Relaxed structures: amorphous SiO2/HfO2 with an oxide layer of 75% Rb and 25% Ba

Each slab has the added oxide between SiO2 below and HfO2 above. Learned potentials melted, quenched and relaxed it. DFT then relaxed only its middle, for up to 12 steps.

A slab (Ba2Hf24O101Rb6Si24), relaxed in r2SCAN:
157
Lattice="10.5 0 0 0 10.5 0 0 0 29" pbc="T T F"
O 5.09 1.649 5.083
O 2.459 2.173 5.099
O 3.092 10.142 5.066
O 7.808 2.2 5.348
O 2.63 7.328 5.373
Si 3.602 1.123 5.568
O 6.095 4.151 5.61
O 10.441 2.784 5.663
O 9.418 0.23 5.826
Si 6.279 2.517 5.8
O 2.141 4.635 5.756
O 0.182 6.115 5.818
Si 3.26 8.761 5.916
Si 1.507 3.139 5.995
Si 9.194 1.832 6.125
Si 1.749 6.162 6.149
O 4.846 8.746 6.139
O 8.343 5.433 6.255
O 9.32 8.074 6.383
Si 6.777 5.261 6.6
O 6.265 6.781 6.555
O 7.219 9.412 6.678
Si 9.443 6.507 6.754
Si 8.832 9.543 6.779
Si 6.088 8.315 7.045
O 3.617 1.126 7.199
O 6.202 2.205 7.399
O 2.619 8.9 7.394
O 1.699 2.822 7.59
O 8.988 1.961 7.749
O 1.749 6.509 7.756
O 6.53 4.688 8.1
Si 3.077 2.262 8.226
O 4.138 3.494 8.326
O 9.324 9.931 8.278
O 9.465 6.393 8.386
Si 5.746 3.326 8.477
Si 2.61 7.685 8.468
O 5.972 8.357 8.678
O 3.969 6.852 8.782
Si 9.014 0.873 8.896
O 7.578 0.638 9.529
O 10.181 1.62 9.693
Si 5.421 7.305 9.7
O 2.448 1.939 9.753
O 6.857 6.471 9.902
Si 8.537 6.568 9.87
O 2.037 7.879 9.947
O 6.103 2.75 9.965
O 1.26 10.205 10.078
Rb 1.329 4.897 10.342
Si 1.068 1.256 10.399
O 9.075 8.03 10.38
Si 6.762 1.403 10.682
O 8.986 5.503 11.022
Si 1.871 9.068 11.027
O 5.553 0.385 11.09
O 5.085 8.094 11.059
O 7.965 1.782 11.736
O 3.202 9.659 11.698
Si 9.603 8.519 11.849
O 0.522 1.517 11.917
Si 4.866 9.562 11.856
O 0.741 8.553 12.054
O 9.144 10.041 12.108
Si 9.382 1.162 12.423
Si 9.409 5.729 12.678
O 0.447 5.465 12.787
O 9.052 7.39 12.879
O 5.291 9.59 13.347
O 8.549 4.964 13.821
O 9.416 1.568 13.917
O 6.269 3.778 14.489
Rb 3.537 0.719 14.747
Rb 6.901 8.02 14.713
Rb 6.894 1.116 14.886
Si 7.598 4.378 15.122
Rb 0.575 7.673 15.141
Rb 0.537 4.023 15.165
Ba 0.013 0.561 15.929
Ba 4.409 4.763 15.924
O 7.322 5.75 16.012
O 8.326 3.316 16.149
O 2.27 6.066 16.297
O 8.536 9.497 16.286
O 2.194 9.634 16.308
O 2.76 2.773 16.396
O 6.304 8.261 17.772
O 9.129 1.143 17.878
O 6.154 3.989 17.86
O 6.581 0.945 17.981
O 0.789 4.309 17.995
Hf 7.143 6.169 17.988
O 0.774 7.954 17.984
O 5.066 6.179 18.137
Hf 7.801 9.658 18.051
O 1.367 0.935 18.232
Hf 7.791 2.751 18.201
Hf 1.963 6.171 18.157
Hf 2.263 9.482 18.217
Hf 2.308 2.825 18.271
O 8.514 4.762 18.633
O 8.566 7.527 18.587
O 4.119 9.959 18.846
O 3.169 4.681 18.901
O 3.123 7.664 18.99
O 4.02 2.382 19.221
Hf 5.07 7.965 19.371
Hf 5.07 4.384 19.501
Hf 5.334 0.9 19.579
Hf 10.291 0.968 19.581
Hf 10.158 8.047 19.64
O 9.095 9.8 19.643
Hf 10.17 4.307 19.659
O 9.054 2.608 19.838
O 0.649 6.166 19.999
O 1.068 2.719 20.087
O 6.414 2.705 20.064
O 6.305 6.15 20.1
O 1.079 9.637 20.056
O 6.341 9.611 20.084
O 5.121 0.917 21.726
O 10.371 0.922 21.715
O 5.116 4.411 21.728
O 10.367 4.417 21.715
O 5.118 7.907 21.728
O 10.369 7.919 21.716
O 2.4 0.916 21.91
O 7.649 0.914 21.92
O 2.396 4.42 21.913
O 7.643 4.412 21.928
O 2.398 7.919 21.912
O 7.646 7.914 21.923
Hf 1.283 2.668 22.194
Hf 6.532 2.662 22.215
Hf 1.282 6.169 22.196
Hf 6.532 6.163 22.215
Hf 1.283 9.668 22.196
Hf 6.535 9.664 22.21
Hf 3.866 0.915 23.307
Hf 9.124 0.915 23.305
Hf 3.865 4.416 23.309
Hf 9.124 4.413 23.307
Hf 3.865 7.915 23.309
Hf 9.122 7.915 23.306
O 2.72 2.667 23.723
O 5.162 2.662 23.687
O 7.977 2.662 23.74
O 10.419 2.668 23.672
O 2.72 6.169 23.728
O 5.163 6.16 23.687
O 7.978 6.166 23.736
O 10.418 6.166 23.673
O 2.719 9.667 23.731
O 5.161 9.664 23.678
O 7.976 9.666 23.737
O 10.417 9.67 23.671

A slab (Ba2Hf24O101Rb6Si24), relaxed in r2SCAN:
157
Lattice="10.5 0 0 0 10.5 0 0 0 30" pbc="T T F"
O 4.387 8.602 5.433
O 2.157 7.042 5.573
O 7.006 9.18 5.598
O 1.742 9.541 5.651
O 4.971 0.527 5.843
O 9.665 8.575 5.86
Si 2.89 8.423 6.008
Si 5.517 9.542 6.149
O 5.868 2.868 6.287
O 2.182 4.626 6.312
O 10.315 5.756 6.252
O 10.125 0.453 6.38
O 7.888 6.806 6.356
Si 8.16 8.385 6.431
O 8.047 4.34 6.457
Si 1.388 6 6.55
Si 0.329 9.527 6.47
O 3.144 2.26 6.596
Si 4.702 1.822 6.754
O 0.4 2.81 6.771
Si 8.85 5.644 6.921
Si 1.938 3.24 7.075
Si 7.188 3.207 7.179
O 8.286 2.009 7.335
Si 9.874 1.693 7.352
O 3.113 8.473 7.625
O 5.635 9.435 7.763
O 8.072 8.752 8.026
O 0.643 9.047 8.008
O 1.496 6.551 8.081
O 4.987 1.571 8.347
O 8.966 5.626 8.544
Si 1.843 8.073 8.549
O 6.578 3.609 8.649
O 1.97 3.516 8.66
O 10.328 1.296 8.837
Si 6.776 9.222 8.89
Si 5.478 2.677 9.436
O 7.376 0.014 9.712
Si 0.712 0.709 10.002
Si 2.582 2.983 10.044
O 4.131 3.414 9.984
O 6.049 8.326 10.031
O 2.163 1.342 10.077
Si 9.401 5.915 10.078
O 2.219 8.188 10.079
O 0.402 6.436 10.353
O 6.015 1.958 10.717
O 8.464 7.091 10.67
O 9.232 4.591 11.02
O 0.15 10.172 10.993
Si 6.936 0.704 11.139
Si 1.606 7.16 11.191
O 1.843 3.502 11.348
Si 5.611 8.569 11.626
O 2.548 5.973 11.729
O 6 10.142 11.93
O 8.084 1.343 12.054
O 4.23 8.083 12.139
Si 8.29 7.442 12.249
O 1.032 8.068 12.371
Si 2.008 4.637 12.529
O 6.731 7.691 12.511
Si 9.454 4.706 12.65
O 9.101 8.774 12.648
Si 0.108 9.42 12.556
O 0.504 4.976 13.034
O 8.669 6.091 13.104
O 6.417 3.218 13.223
Si 7.721 2.313 13.414
O 9.015 3.403 13.437
Ba 5.319 5.475 13.403
O 2.989 4.275 13.695
O 0.6 10.349 13.674
Rb 2.814 8.472 14.633
Rb 4.935 1.116 14.718
O 7.74 1.428 14.717
O 4.882 6.157 15.8
Rb 9.556 10.348 15.926
Ba 2.547 4.646 16.239
Rb 8.532 3.299 16.511
O 1.43 6.953 16.68
O 3.278 2.143 16.846
O 1.837 9.848 16.784
Rb 9.145 7.006 17.332
O 5.234 0.437 17.608
Hf 5.387 6.164 17.672
Hf 1.992 1.017 17.803
O 7.168 5.286 17.826
O 0.271 2.035 17.881
O 4.577 4.322 17.962
Hf 1.782 8.167 18.101
O 3.913 7.695 18.193
Hf 4.783 2.298 18.43
O 6.59 8.167 18.567
O 10.495 9.175 18.606
Hf 4.984 9.412 18.847
O 6.87 2.546 18.859
O 9.576 4.353 18.974
O 2.961 9.939 19.033
O 3.081 2.027 19.432
O 0.929 6.739 19.527
Hf 7.154 4.526 19.727
Hf 10.132 2.531 19.772
O 5.782 5.983 19.94
Rb 3.227 5.307 20.112
O 5.16 0.679 20.188
O 8.794 0.925 20.151
O 0.955 1.026 20.283
Hf 10.155 9.828 20.39
Hf 10.293 5.496 20.457
O 8.349 6.113 20.484
Hf 6.865 7.579 20.495
Hf 2.833 0.425 20.723
Hf 6.871 1.648 20.727
O 5.573 3.315 20.81
O 0.935 3.777 20.796
O 5.192 8.687 20.881
O 8.403 3.305 20.997
O 8.508 8.774 20.986
O 1.548 9.214 21.05
O 3.271 4.987 22.608
O 6.773 4.983 22.608
O 10.27 4.986 22.607
O 3.277 10.232 22.603
O 6.772 10.235 22.606
O 10.278 10.237 22.603
O 3.274 2.458 22.794
O 6.769 2.458 22.799
O 10.271 2.461 22.801
O 3.271 7.707 22.804
O 6.776 7.705 22.796
O 10.268 7.709 22.802
Hf 1.522 3.576 23.087
Hf 5.021 3.577 23.089
Hf 8.52 3.575 23.089
Hf 1.521 8.823 23.087
Hf 5.024 8.823 23.088
Hf 8.521 8.825 23.087
Hf 3.274 0.988 24.185
Hf 6.77 0.99 24.19
Hf 10.273 0.988 24.187
Hf 3.268 6.237 24.194
Hf 6.772 6.239 24.191
Hf 10.267 6.238 24.192
O 1.526 2.134 24.61
O 5.019 2.139 24.617
O 8.519 2.138 24.616
O 1.519 4.942 24.563
O 5.018 4.945 24.564
O 8.519 4.945 24.562
O 1.515 7.384 24.616
O 5.024 7.386 24.615
O 8.517 7.39 24.622
O 1.526 10.192 24.558
O 5.025 10.195 24.56
O 8.525 10.198 24.555

A slab (Ba2Hf24O101Rb6Si24), relaxed in r2SCAN:
157
Lattice="10.5 0 0 0 10.5 0 0 0 30" pbc="T T F"
O 1.002 2.716 5.495
O 2.278 7.878 5.516
O 2.104 0.169 5.557
O 9.487 4.816 5.612
O 1.642 5.239 5.623
O 3.65 2.209 5.76
O 10.461 9.365 5.819
Si 0.465 4.179 6.037
Si 2.14 1.703 6.109
Si 1.547 9.244 6.098
O 4.192 6.049 6.202
Si 2.596 6.413 6.221
O 9.032 7.354 6.202
O 7.857 9.764 6.165
O 6.905 5.936 6.26
O 5.622 3.816 6.359
O 6.033 1.217 6.531
Si 8.516 5.862 6.473
Si 9.152 8.893 6.631
Si 4.952 2.414 6.707
Si 5.515 5.344 6.874
Si 6.982 0.121 7.234
O 0.287 3.91 7.627
O 2.01 1.713 7.745
O 1.738 9.137 7.702
O 2.138 6.531 7.776
O 8.753 5.523 8.037
O 6.092 9.52 8.063
O 8.085 0.843 8.217
O 4.447 2.524 8.258
O 9.304 9.105 8.266
O 5.449 5.414 8.51
O 3.814 0.083 8.625
Si 2.284 7.912 8.599
Si 9.769 4.477 8.727
Si 3.244 1.565 8.788
O 3.886 8.082 8.847
Si 4.805 9.402 9.034
Si 8.936 10.347 9.226
O 8.677 3.328 9.272
O 10.418 5.16 10.04
O 1.506 7.895 9.968
O 10.211 0.413 10.069
O 6.517 1.653 10.106
Si 5.228 5.155 10.077
O 2.879 1.81 10.308
Si 7.498 2.973 10.328
O 3.788 4.471 10.442
O 7.897 9.881 10.384
O 5.34 9.71 10.543
O 6.481 4.226 10.597
Si 6.569 0.203 10.873
O 5.233 6.539 10.921
Si 0.179 0.318 11.647
Si 1.577 8.007 11.568
O 8.245 2.585 11.709
Si 0.098 5.381 11.665
Si 2.818 1.483 11.924
Si 3.102 4.342 11.925
O 1.511 4.584 11.963
O 0.915 9.419 11.981
O 1.151 1.515 12.102
O 0.486 6.93 12.066
O 3.077 7.739 12.109
Si 4.471 6.88 12.359
O 6.816 0.5 12.456
O 3.506 0.26 12.559
O 9.404 0.397 12.647
O 3.328 2.901 12.605
O 9.402 5.005 12.625
Si 8.14 1.422 12.851
O 3.908 5.393 12.872
Rb 8.295 8.2 13.147
O 5.536 7.363 13.399
Ba 6.979 4.816 13.808
O 8.132 2.132 14.24
Rb 0.314 3.237 14.28
Rb 5.183 9.852 14.462
O 7.77 9.486 15.612
O 7.572 6.605 16.033
O 6.958 3.857 16.122
Rb 1.99 9.569 16.425
Ba 8.039 1.353 16.661
Hf 8.219 8.317 17.027
Hf 8.01 5.022 17.228
O 4.574 9.771 17.167
O 9.782 9.671 17.532
O 9.438 3.537 17.576
O 9.48 6.694 17.711
Rb 4.742 6.891 17.778
Rb 4.713 3.141 18.004
O 6.956 8.597 18.64
O 6.715 5.074 18.705
O 6.526 1.268 18.831
Hf 5.22 10.128 18.904
O 1.098 1.486 18.972
O 1.276 8.359 19.051
O 0.661 4.937 19.297
Hf 0.012 10.132 19.326
Hf 10.215 3.039 19.361
O 3.814 0.86 19.543
Hf 10.308 6.852 19.503
O 9.18 1.116 19.732
O 3.236 6.372 20.017
O 4.301 8.767 20.044
O 9.362 8.734 20.203
O 3.302 3.371 20.277
O 8.567 3.448 20.385
O 8.613 6.373 20.439
Hf 2.401 1.586 20.6
Hf 7.392 1.584 20.577
Hf 7.158 4.926 20.641
Hf 2.566 8.201 20.638
Hf 7.445 8.24 20.63
Hf 2.177 4.892 20.694
O 6.617 10.145 21.035
O 1.366 10.161 21.033
O 0.887 3.092 21.16
O 6.183 3.156 21.151
O 1.012 6.722 21.224
O 6.208 6.692 21.169
O 2.258 1.411 22.793
O 7.505 1.407 22.781
O 2.261 4.908 22.799
O 7.508 4.913 22.783
O 2.258 8.403 22.793
O 7.506 8.405 22.788
O 4.978 1.399 22.981
O 10.234 1.409 22.983
O 4.984 4.902 22.99
O 10.235 4.906 22.987
O 4.982 8.4 22.987
O 10.233 8.407 22.981
Hf 0.852 3.157 23.281
Hf 6.095 3.151 23.265
Hf 0.852 6.656 23.278
Hf 6.1 6.652 23.275
Hf 0.849 10.156 23.272
Hf 6.096 10.152 23.27
Hf 3.514 1.398 24.378
Hf 8.761 1.406 24.366
Hf 3.517 4.899 24.383
Hf 8.761 4.906 24.37
Hf 3.514 8.398 24.378
Hf 8.764 8.406 24.369
O 7.469 3.158 24.732
O 7.471 6.657 24.749
O 2.222 10.155 24.744
O 7.47 10.162 24.739
O 4.666 3.146 24.8
O 2.222 3.151 24.756
O 9.909 3.155 24.802
O 4.665 6.648 24.805
O 2.222 6.658 24.755
O 9.911 6.658 24.796
O 4.665 10.148 24.803
O 9.911 10.156 24.795

A slab (Ba2Hf24O101Rb6Si24), relaxed in r2SCAN:
157
Lattice="10.5 0 0 0 10.5 0 0 0 29" pbc="T T F"
O 3.56 4.599 5.001
O 1.228 3.155 5.204
O 5.62 2.829 5.327
O 6.222 5.467 5.255
O 1.014 5.761 5.354
O 0.452 0.403 5.599
Si 5.069 4.354 5.648
O 6.392 0.08 5.712
Si 2.032 4.522 5.653
O 8.871 6.285 5.669
O 6.923 8.059 5.777
O 0.21 8.219 5.859
Si 7.275 6.494 6.01
Si 0.953 1.858 6.165
Si 10.4 6.647 6.155
Si 6.131 1.59 6.279
Si 10.399 9.663 6.531
Si 7.186 9.444 6.591
O 8.786 9.761 6.702
O 2.431 1.623 6.774
O 7.603 1.926 6.839
O 10.278 2.245 7.219
O 4.848 4.446 7.254
O 2.263 4.556 7.265
O 5.017 1.381 7.433
O 8.531 4.134 7.594
O 7.056 6.276 7.602
Si 8.781 2.547 7.726
O 0.083 6.417 7.765
Si 3.51 1.493 7.967
O 0.661 9.747 7.977
O 6.623 9.384 8.126
Si 3.548 4.322 8.224
Si 7.683 5.137 8.533
O 3.064 0.186 8.776
O 3.448 2.837 8.871
O 8.614 2.018 9.245
Si 1.65 10.026 9.213
O 6.553 4.304 9.317
Si 10.243 5.999 9.31
O 8.631 6.03 9.479
O 4.011 5.087 9.604
Si 6.359 9.486 9.702
O 0.069 4.455 9.777
O 2.28 8.696 9.837
O 6.594 0.519 10.087
O 0.967 0.551 10.23
Si 5.496 5.023 10.336
O 0.454 6.962 10.362
O 5.923 6.539 10.487
Si 7.94 1.34 10.553
O 7.363 8.604 10.599
O 4.95 8.819 10.574
Si 3.208 8.582 11.154
O 9.104 0.498 11.313
Si 10.298 4.163 11.389
Si 6.235 7.769 11.45
Rb 4.305 1.873 11.509
Si 0.156 0.995 11.564
O 7.281 2.307 11.617
O 0.16 2.613 11.664
O 2.757 7.14 11.737
O 5.829 4.342 11.761
O 8.728 4.42 11.811
Si 1.073 6.771 11.906
O 0.877 5.123 12.141
O 3.106 9.832 12.118
Si 7.311 3.748 12.386
O 0.794 0.394 12.888
O 0.372 7.633 12.983
O 6.228 7.759 12.979
Si 2.339 0.017 13.531
O 3.19 1.335 13.778
O 7.179 3.619 13.926
Rb 8.722 9.329 14.069
O 2.217 9.438 14.643
Rb 1.994 3.736 14.759
Rb 4.793 8.754 15.169
Rb 6.634 5.944 15.276
Rb 9.264 2.436 15.526
Ba 5.292 2.355 15.586
Ba 0.845 7.487 15.748
O 7.099 0.133 15.853
O 4.139 4.748 15.91
O 0.124 5.043 15.975
O 9.687 8.773 17.411
O 2.029 3.749 17.669
O 5.933 3.654 17.684
O 2.11 6.296 17.718
O 5.347 9.056 17.726
O 5.34 1.06 17.801
O 8.915 3.677 17.807
Hf 3.784 5.002 17.826
O 2.111 8.984 17.786
Hf 7.134 10.377 17.808
O 9.123 0.861 17.86
O 2.062 0.99 17.861
Hf 0.26 4.906 17.928
O 5.677 6.231 17.858
O 8.935 6.207 17.852
Hf 0.381 10.187 18.272
Hf 7.359 4.943 18.421
Hf 3.732 10.212 18.361
O 7.432 8.767 19.075
Hf 9.15 7.659 19.23
Hf 2.063 2.469 19.289
O 3.874 3.552 19.339
Hf 5.583 7.65 19.298
Hf 9.062 2.319 19.352
Hf 5.592 2.436 19.36
Hf 2.101 7.558 19.353
O 0.284 3.486 19.484
O 7.239 1.032 19.649
O 0.352 6.274 19.68
O 3.826 6.299 19.71
O 0.347 8.824 19.713
O 3.809 8.807 19.739
O 0.307 1.028 19.829
O 3.804 1.07 19.849
O 7.331 3.567 19.849
O 7.312 6.368 19.872
O 2.063 2.194 21.463
O 5.565 2.198 21.46
O 9.057 2.201 21.464
O 2.079 7.443 21.456
O 5.572 7.447 21.456
O 9.065 7.448 21.463
O 2.071 4.916 21.656
O 5.571 4.919 21.659
O 9.071 4.922 21.666
O 2.068 10.168 21.652
O 5.572 10.171 21.651
O 9.07 10.171 21.655
Hf 0.319 0.784 21.945
Hf 3.819 0.785 21.941
Hf 7.319 0.79 21.943
Hf 0.323 6.032 21.946
Hf 3.823 6.035 21.942
Hf 7.32 6.038 21.948
Hf 2.069 3.448 23.049
Hf 5.568 3.448 23.048
Hf 2.073 8.696 23.041
Hf 5.572 8.7 23.041
Hf 9.07 8.701 23.046
Hf 9.067 3.449 23.053
O 0.313 2.152 23.419
O 3.818 2.154 23.416
O 7.312 2.156 23.421
O 0.328 7.402 23.413
O 3.827 7.405 23.414
O 7.317 7.407 23.42
O 0.323 4.594 23.478
O 3.817 4.598 23.474
O 7.318 4.599 23.478
O 0.321 9.843 23.472
O 3.82 9.847 23.466
O 7.322 9.85 23.469

A slab (Ba2Hf24O101Rb6Si24), relaxed in r2SCAN:
157
Lattice="10.5 0 0 0 10.5 0 0 0 29" pbc="T T F"
O 8.038 7.598 5.021
O 9.515 9.741 5.043
O 1.297 8.131 5.106
O 1.614 5.299 5.223
O 1.598 0.231 5.27
O 8.597 4.931 5.406
O 2.584 2.646 5.52
O 6.602 9.758 5.5
Si 0.568 9.525 5.604
Si 8.099 9.102 5.65
Si 1.216 6.733 5.947
O 4.185 0.449 5.981
O 0.085 3.268 6.018
Si 1.607 3.85 6.028
Si 8.619 6.443 5.984
Si 2.69 1.112 6.103
O 10.165 6.702 6.386
Si 9.147 3.828 6.482
O 7.977 2.748 6.648
Si 5.559 10.349 6.639
O 0.426 9.484 7.23
O 2.138 6.81 7.282
O 8.351 9.051 7.262
O 6.371 1.012 7.386
O 7.773 6.522 7.357
O 2.039 4.202 7.546
O 2.243 1.185 7.673
O 9.152 0.88 7.848
Si 7.746 1.691 7.843
O 5.19 9.317 7.871
O 9.245 4.48 7.99
Si 9.56 9.828 8.018
Si 2.451 5.575 8.294
Si 8.066 5.465 8.538
O 4.051 5.562 8.54
O 6.657 4.666 8.617
Si 2.477 0.735 9.215
O 7.581 2.363 9.289
Si 5.322 9.779 9.426
Si 5.29 4.992 9.506
O 9.404 9.092 9.455
O 3.89 0.02 9.618
O 1.343 10.146 9.643
O 1.742 5.724 9.742
O 8.106 6.455 9.788
O 6.422 0.245 10.066
O 5.726 8.369 10.134
O 2.262 1.982 10.23
O 4.79 3.747 10.394
Si 6.876 7.285 10.515
Si 7.394 1.442 10.657
Rb 10.277 3.416 10.679
O 5.816 6.047 10.703
O 10.291 6.93 10.857
Si 9.466 8.33 10.876
O 2.207 8.051 11.015
Si 1.381 6.599 11.108
Si 1.479 9.497 11.139
O 8.783 1.01 11.179
O 7.936 8.094 11.503
O 6.519 2.277 11.763
O 10.495 9.23 11.783
Si 2.445 1.713 11.873
Si 5.136 3.154 11.92
O 2.306 0.045 12.033
O 4.004 1.99 12.212
O 1.675 5.951 12.502
O 1.395 2.503 12.723
Rb 4.205 6.576 13.037
O 5.229 4.183 13.108
Rb 5.162 10.17 13.32
Rb 9.886 0.668 13.512
O 7.328 9.676 14.691
O 1.815 0.092 14.919
Rb 7.444 6.674 15.102
Rb 6.688 2.403 15.196
Ba 0.95 7.039 15.24
Ba 1.647 2.783 15.325
O 10.105 4.954 15.827
O 4.105 1.053 15.859
O 9.461 8.578 15.901
O 3.659 8.763 15.858
Si 8.342 9.803 15.888
Si 3.022 10.295 15.892
O 8.985 0.823 16.035
O 7.782 9.555 17.433
O 2.999 6.388 17.519
O 2.6 10.463 17.482
O 0.372 2.924 17.614
O 3.009 3.197 17.591
O 8.306 3.159 17.578
O 5.528 6.506 17.631
O 8.297 6.526 17.639
O 5.516 3.122 17.712
Hf 9.56 4.835 17.728
O 0.331 6.744 17.715
Hf 4.255 8.167 17.821
Hf 9.493 1.441 17.913
O 5.198 10.042 17.872
Hf 4.216 1.408 18.003
O 10.464 10.077 17.958
Hf 4.223 4.813 18.147
Hf 9.44 8.254 18.087
O 2.76 8.385 19.143
O 7.972 1.2 19.209
Hf 1.638 3.086 19.232
Hf 6.952 3.08 19.189
Hf 6.94 6.523 19.223
Hf 1.657 6.582 19.208
Hf 6.732 9.984 19.212
Hf 1.519 10.133 19.229
O 8.021 4.803 19.444
O 2.795 1.371 19.475
O 0.294 4.817 19.515
O 2.824 4.835 19.571
O 5.476 8.222 19.621
O 8.024 8.299 19.553
O 5.519 1.348 19.662
O 0.256 1.404 19.686
O 5.514 4.834 19.692
O 0.305 8.291 19.72
O 1.405 3.069 21.338
O 6.657 3.069 21.342
O 1.407 6.569 21.335
O 6.659 6.568 21.341
O 1.407 10.069 21.336
O 6.657 10.069 21.34
O 4.127 3.067 21.532
O 9.377 3.07 21.533
O 4.131 6.568 21.532
O 9.378 6.57 21.532
O 4.129 10.069 21.533
O 9.379 10.069 21.529
Hf 5.245 1.319 21.825
Hf 10.493 1.32 21.82
Hf 5.244 4.817 21.823
Hf 10.492 4.821 21.819
Hf 5.245 8.319 21.822
Hf 10.494 8.319 21.817
Hf 2.656 3.067 22.923
Hf 7.907 3.068 22.927
Hf 2.658 6.568 22.92
Hf 7.908 6.569 22.925
Hf 2.657 10.067 22.922
Hf 7.91 10.067 22.924
O 1.362 1.321 23.295
O 3.804 1.318 23.35
O 6.614 1.321 23.3
O 9.055 1.317 23.346
O 1.361 4.823 23.294
O 3.802 4.817 23.345
O 6.612 4.82 23.299
O 9.055 4.819 23.347
O 1.363 8.322 23.292
O 3.804 8.317 23.345
O 6.613 8.321 23.298
O 9.056 8.319 23.345

A slab (Ba2Hf24O101Rb6Si24), relaxed in r2SCAN:
157
Lattice="10.5 0 0 0 10.5 0 0 0 30" pbc="T T F"
O 3.55 8.438 5.492
O 6.117 7.909 5.554
O 8.722 7.001 5.725
O 0.806 8.001 5.686
O 2.307 5.9 5.933
Si 2.321 7.546 6.114
O 5.354 0.035 6.151
O 6.654 5.325 6.194
Si 4.986 8.916 6.179
Si 7.18 6.887 6.284
O 6.625 2.439 6.556
Si 10.06 7.42 6.59
O 7.717 10.283 7.02
Si 6.469 0.862 7.076
O 0.992 3.598 7.127
Si 6.401 3.985 7.137
Si 1.484 5.181 7.182
O 0.138 6.085 7.351
O 9.618 8.591 7.642
O 4.889 4.062 7.706
O 2.421 7.739 7.729
O 7.299 7.582 7.77
O 4.834 8.659 7.785
Si 8.091 9.01 8.007
O 7.447 4.266 8.336
O 2.571 5.163 8.408
Si 1.266 2.675 8.462
O 0.709 1.144 8.574
Si 3.432 8.661 8.579
O 2.777 10.134 8.572
O 6.251 1.048 8.701
O 2.889 2.609 8.653
Si 3.678 4.028 8.773
O 7.776 9.564 9.507
Si 1.674 0.276 9.584
O 0.46 3.391 9.663
Si 7.616 4.849 9.816
Si 6.86 0.331 10.047
O 8.564 6.139 10.024
O 3.737 7.99 9.992
O 4.147 3.952 10.307
O 0.951 9.609 10.44
O 8.403 3.635 10.519
O 6.266 5.239 10.582
O 2.215 1.262 10.722
Si 9.975 3.57 10.899
O 5.571 10.337 10.857
O 7.818 1.059 11.168
O 10.227 7.579 11.183
Si 4.988 4.719 11.437
O 10.431 4.995 11.494
Si 9.373 6.239 11.459
Si 3.688 7.571 11.532
Si 0.829 8.598 11.688
O 4.14 6.056 11.799
O 2.163 7.751 12.024
O 9.889 2.451 12.052
Si 2.564 1.57 12.272
Rb 8.065 8.901 12.287
O 4.636 8.512 12.428
Si 5.099 10.132 12.426
Si 8.508 1.695 12.534
O 3.731 0.472 12.664
O 2.815 3.056 12.688
O 5.556 4.071 12.792
O 8.562 6.3 12.804
O 0.335 9.2 13.111
O 1.346 1.046 13.255
O 7.557 2.62 13.439
Rb 1.639 5.363 13.465
O 6.221 10.22 13.495
O 9.195 0.604 13.553
Si 0.24 0.13 13.957
Ba 6.225 6.575 13.996
Si 6.136 3.217 14.136
O 5.172 2.092 14.626
O 3.897 5.992 14.663
Ba 2.898 2.325 15.336
O 6.551 4.217 15.396
Rb 3.721 9.17 15.395
O 0.484 0.045 15.511
Rb 9.334 3.544 15.742
O 6.889 7.884 15.844
Rb 9.692 7.912 15.863
Rb 6.994 0.413 16.012
O 1.617 4.467 16.401
Hf 3.342 5.679 16.438
O 2.063 7.32 16.47
O 4.283 3.767 16.974
Hf 6.17 4.327 17.463
O 5.064 6.236 17.561
Hf 6.608 7.869 17.736
O 5.234 9.306 17.692
O 7.405 2.77 17.8
O 8.122 9.203 17.823
O 7.642 5.854 17.893
O 2.656 9.598 17.983
O 2.102 2.328 18.069
Hf 1.282 4.314 18.397
Hf 1.637 7.704 18.355
Hf 1.299 0.499 18.524
O 2.695 5.859 18.494
O 0.163 6.267 18.602
O 9.916 3.853 18.832
O 9.907 1.035 18.876
O 0.288 9.134 18.891
O 4.87 0.977 19.316
Hf 8.496 2.449 19.437
O 5.134 4.222 19.382
Hf 4.23 9.575 19.383
Hf 3.827 2.596 19.471
Hf 8.88 5.812 19.477
Hf 8.925 9.62 19.51
Hf 4.326 6.151 19.676
O 5.396 7.786 19.728
O 8.159 7.674 19.971
O 2.825 7.799 20.004
O 2.423 0.714 20.084
O 7.709 0.673 20.08
O 2.385 3.998 20.089
O 7.758 4.248 20.115
O 3.773 2.469 21.69
O 9.022 2.466 21.689
O 3.774 5.958 21.689
O 9.022 5.963 21.688
O 3.776 9.459 21.684
O 9.028 9.46 21.688
O 1.243 2.461 21.88
O 6.494 2.463 21.883
O 1.244 5.96 21.88
O 6.495 5.961 21.885
O 1.248 9.461 21.887
O 6.499 9.46 21.877
Hf 2.36 0.713 22.169
Hf 7.612 0.713 22.165
Hf 2.363 4.212 22.171
Hf 7.612 4.212 22.171
Hf 2.363 7.71 22.167
Hf 7.615 7.71 22.171
Hf 5.025 2.461 23.276
Hf 10.274 2.462 23.274
Hf 5.025 5.959 23.277
Hf 10.276 5.961 23.274
Hf 5.028 9.459 23.269
Hf 10.275 9.46 23.276
O 3.728 0.714 23.64
O 8.976 0.715 23.642
O 3.73 4.218 23.649
O 8.98 4.218 23.647
O 3.732 7.712 23.639
O 8.982 7.713 23.646
O 0.919 0.713 23.698
O 6.17 0.708 23.69
O 0.923 4.209 23.697
O 6.174 4.208 23.701
O 0.925 7.709 23.697
O 6.175 7.713 23.697
